Relaxed crystal structures

KNiSbO4 (C2), relaxed in r2SCAN+U:
{"group": "C2", "cell": {"a": 13.246, "b": 6.128, "c": 5.274, "beta": 106.3}, "sites": [["K", "4c", 0.2465, 0.125, 0.2032], ["Ni", "2a", 0, 0.0942, 0], ["Ni", "2b", 0, 0.8556, 0.5], ["Sb", "2a", 0, 0.6124, 0], ["Sb", "2b", 0, 0.3365, 0.5], ["O", "4c", 0.0827, 0.109, 0.3967], ["O", "4c", 0.0812, 0.5844, 0.3863], ["O", "4c", 0.085, 0.8401, 0.902], ["O", "4c", 0.0834, 0.3658, 0.8878]]}
